Relaxed structures: Y3ScO6

The amount of S in Y3ScO6 was varied, by putting it in place of one O atom (site 1 of 2) in cells of 40 and 20 atoms. In each cell the atoms and the lattice relaxed.

S substituting for O (site 1 of 2) in Y3ScO6 (R-3), 4.17% S, relaxed in HSE06:
40
Lattice="0.0105 -5.4566 -7.2467 4.7592 -2.8714 7.3468 -4.7108 -2.8314 7.3305" pbc="T T T"
O -0.729 -3.776 -2.92
O -1.095 -7.025 -2.79
O 1.873 -5.733 -2.771
Sc 0.033 -5.486 -1.788
O 1.088 -3.897 -0.777
O 0.694 -7.264 -0.679
O -1.82 -5.256 -0.74
Sc 0.113 -0.251 0.136
Y -2.292 -5.263 1.432
Y 1.489 -3.694 1.435
O 3.177 -8.265 1.523
Y 0.951 -7.823 1.473
O -3.597 -7.138 1.517
O 0.667 -1.641 1.465
Y 3.904 -6.187 2.197
O 1.692 -5.803 2.322
O -0.589 -4.074 2.337
Y -1.47 -1.975 2.31
Y -2.282 -8.682 2.433
O -0.92 -6.893 2.398
Sc 0.077 -5.566 3.653
O -1.645 -5.237 4.88
O 0.671 -7.089 4.976
Y -3.908 -4.981 4.973
Y 1.575 -9.214 5.129
O 1.008 -4.299 5.053
Y 2.327 -2.538 5.085
Y -1.518 -7.163 5.91
Y 2.365 -5.966 5.976
O 3.743 -4.177 6.028
Y -0.89 -3.353 5.954
O -3.112 -3.056 5.992
S -0.639 -9.416 6.549
O -1.146 -6.935 8.082
O 1.902 -5.923 8.146
O -0.67 -3.893 8.112
Sc 0.03 -5.648 9.167
O 0.728 -7.435 10.164
O -1.797 -5.412 10.298
O 1.156 -4.184 10.258

S substituting for O (site 1 of 2) in Y3ScO6 (R-3), 4.17% S, relaxed in PBEsol:
40
Lattice="0.0126 -5.4327 -7.2043 4.7402 -2.8605 7.3038 -4.6963 -2.8207 7.2903" pbc="T T T"
O -0.73 -3.76 -2.907
O -1.091 -6.996 -2.769
O 1.878 -5.708 -2.746
Sc 0.032 -5.461 -1.778
O 1.082 -3.869 -0.774
O 0.695 -7.23 -0.673
O -1.814 -5.234 -0.735
Sc 0.116 -0.255 0.135
Y -2.283 -5.242 1.427
Y 1.483 -3.68 1.43
O 3.164 -8.229 1.511
Y 0.948 -7.792 1.47
O -3.581 -7.109 1.512
O 0.663 -1.634 1.474
Y 3.89 -6.152 2.167
O 1.684 -5.78 2.308
O -0.586 -4.055 2.322
Y -1.467 -1.966 2.297
Y -2.27 -8.65 2.422
O -0.919 -6.866 2.386
Sc 0.077 -5.542 3.633
O -1.644 -5.209 4.843
O 0.663 -7.067 4.948
Y -3.897 -4.961 4.944
O 1.004 -4.283 5.033
Y 1.562 -9.179 5.106
Y 2.323 -2.527 5.064
Y -1.514 -7.135 5.872
Y 2.357 -5.943 5.936
Y -0.889 -3.338 5.917
O 3.724 -4.157 5.989
O -3.105 -3.04 5.952
S -0.638 -9.374 6.53
O -1.142 -6.926 8.041
O 1.895 -5.899 8.099
O -0.677 -3.883 8.064
Sc 0.029 -5.627 9.113
O 0.729 -7.405 10.101
O -1.793 -5.398 10.24
O 1.146 -4.161 10.196

S substituting for O (site 1 of 2) in Y3ScO6 (R-3), 4.17% S, relaxed in r2SCAN:
40
Lattice="0.0115 -5.4694 -7.2489 4.7703 -2.8784 7.3486 -4.7242 -2.8385 7.3337" pbc="T T T"
O -0.735 -3.788 -2.923
O -1.093 -7.043 -2.791
O 1.878 -5.743 -2.771
Sc 0.033 -5.499 -1.788
O 1.087 -3.902 -0.778
O 0.698 -7.276 -0.675
O -1.823 -5.272 -0.737
Sc 0.114 -0.251 0.138
Y -2.298 -5.277 1.437
Y 1.493 -3.704 1.437
O 3.185 -8.284 1.523
Y 0.954 -7.843 1.479
O -3.606 -7.156 1.521
O 0.669 -1.645 1.469
Y 3.914 -6.196 2.191
O 1.696 -5.816 2.324
O -0.59 -4.082 2.337
Y -1.474 -1.98 2.309
Y -2.287 -8.706 2.433
O -0.923 -6.911 2.402
Sc 0.078 -5.578 3.654
O -1.652 -5.247 4.874
O 0.671 -7.108 4.973
Y -3.92 -4.993 4.978
Y 1.579 -9.237 5.132
O 1.009 -4.31 5.056
Y 2.333 -2.544 5.091
Y -1.522 -7.18 5.906
Y 2.371 -5.981 5.974
O 3.75 -4.187 6.033
Y -0.893 -3.36 5.954
O -3.121 -3.062 5.996
S -0.64 -9.437 6.553
O -1.147 -6.957 8.086
O 1.903 -5.935 8.146
O -0.676 -3.908 8.112
Sc 0.029 -5.662 9.169
O 0.731 -7.449 10.168
O -1.802 -5.431 10.303
O 1.153 -4.192 10.26

S substituting for O (site 1 of 2) in Y3ScO6 (R-3), 8.33% S, relaxed in HSE06:
20
Lattice="4.7458 2.6965 3.5989 -4.79 2.7871 3.5883 0.0565 -5.7389 3.7844" pbc="T T T"
Sc -4.61 2.559 3.655
O -0.735 1.659 4.306
O -1.169 -1.462 4.418
O 1.863 -0.378 4.474
Y 0.819 3.252 4.846
O 3.082 2.88 4.889
O -4.079 1.151 4.973
Y 2.359 -2.737 5.095
Y -3.206 -0.938 5.052
O 1.14 -4.591 5.226
Sc 0.009 -0.105 5.435
Y -0.875 -3.55 5.857
Y 3.163 0.977 5.857
Y -2.36 2.341 5.933
O -0.99 4.142 5.877
O -3.08 -3.176 5.965
S 4.099 -1.29 6.433
O 0.664 -1.979 6.481
O 1.074 1.462 6.482
O -1.838 0.145 6.562

S substituting for O (site 1 of 2) in Y3ScO6 (R-3), 8.33% S, relaxed in PBEsol:
20
Lattice="4.7233 2.6813 3.5708 -4.7734 2.7721 3.5679 0.0536 -5.7132 3.7634" pbc="T T T"
Sc -4.591 2.542 3.633
O -0.743 1.643 4.27
O -1.168 -1.475 4.4
O 1.863 -0.384 4.452
O 3.059 2.868 4.839
Y 0.812 3.231 4.81
Y -3.203 -0.942 5.03
O -4.074 1.138 4.958
Y 2.354 -2.726 5.071
O 1.132 -4.574 5.206
Sc 0.006 -0.108 5.4
Y -0.876 -3.524 5.801
Y 3.147 0.971 5.812
O -0.997 4.124 5.83
O -3.078 -3.159 5.923
Y -2.349 2.323 5.894
O 0.661 -1.965 6.438
S 4.08 -1.28 6.411
O 1.059 1.465 6.436
O -1.833 0.138 6.522

S substituting for O (site 1 of 2) in Y3ScO6 (R-3), 8.33% S, relaxed in r2SCAN:
20
Lattice="4.756 2.7022 3.5965 -4.8033 2.7925 3.5902 0.0546 -5.7531 3.7862" pbc="T T T"
Sc -4.623 2.565 3.657
O -0.744 1.657 4.302
O -1.17 -1.474 4.422
O 1.865 -0.38 4.474
Y 0.819 3.257 4.849
O 3.086 2.889 4.882
O -4.094 1.151 4.975
Y 2.364 -2.746 5.1
Y -3.217 -0.945 5.056
O 1.139 -4.604 5.234
Sc 0.007 -0.108 5.436
Y -0.881 -3.553 5.851
Y 3.171 0.979 5.85
Y -2.366 2.342 5.932
O -0.998 4.151 5.879
O -3.092 -3.182 5.967
S 4.109 -1.292 6.434
O 0.664 -1.978 6.485
O 1.07 1.469 6.48
O -1.843 0.139 6.566
